CsAuH2 (R-3m)

CsAuH2 was built from NaAuH2 (R-3m; itself a constructed crystal) by replacing Na by Cs.

Structure relaxed by HSE06 in the program VASP. Also run on that structure: TASK (VASP). Relaxed separately: r2SCAN (VASP) and the machine-learned potential PET-MAD-S 1.6.

Computing times, on virtual CPUs of a shared Intel Xeon server
Method | k-points | One run
HSE06 (VASP) | 3×3×3 | 1.7 min on 1 CPU
r2SCAN (VASP) | 8×8×8 | 1.9 min on 1 CPU
TASK (VASP) | 8×8×8 | 2.1 min on 1 CPU
DSH (VASP) | 5×5×5 | 3.5 min on 12 CPUs
PET-MAD-S 1.6 | n/a | under 1 s on 1 CPU
One run is the wall time to compute the 4-atom cell from scratch, at fixed geometry with those k-points, plus any analysis of its bands, orbitals and charges, which differs between methods. One run of DSH (VASP) leaves out the run for its permittivity. Semilocal runs correct the energies, forces and stresses of HSE06 (VASP) for a coarse k-mesh, and a single run's time leaves them out.

The cell's proportions changed by 53% as it relaxed. TASK is a meta-GGA for band gaps, whose exchange depends strongly on the kinetic energy density, with LDA correlation. The HSE06 k-mesh is coarse, which can put its gap about 0.05 eV off.

The crystal is trigonal (R-3m). Its primitive cell in extended XYZ format, in Å:
4
Lattice="5.1902 0 0 -2.5951 -4.4949 0 0 2.9966 -5.1891" pbc="T T T"
H 2.595 1.498 -4.238
H 0 -2.997 -0.952
Cs 0 0 0
Au 2.595 1.498 -2.595

Property | HSE06 | r2SCAN | PET-MAD-S 1.6 | TASK
Band gap (eV) | 4.17 | 3.41 | n/a | 5.34
Formation energy (eV/atom) | −0.275 | −0.297 | −0.254 | n/a
Volume per atom (Å³) | 30.26 | 28.64 | 27.35 | n/a
Bulk modulus (GPa) | n/a | n/a | 11 | n/a
Harmonic-mean electron mass (m_e) | n/a | 0.566 | n/a | 0.608
Harmonic-mean hole mass (m_e) | n/a | 1.18 | n/a | 1.45

In HSE06 the gap is indirect; the valence edge is mainly H s and Au p. PBEsol+D3 in the program GPAW has no result, as its cell changes shape by over a third as it relaxes. Local-orbital LDA in the program SIESTA has no result, as its cell changes shape by over a third as it relaxes.

At 0 K, PBEsol in the program Quantum ESPRESSO finds no imaginary vibration at the zone centre, though PET-MAD-S 1.6 finds a vibration that is very soft or unstable.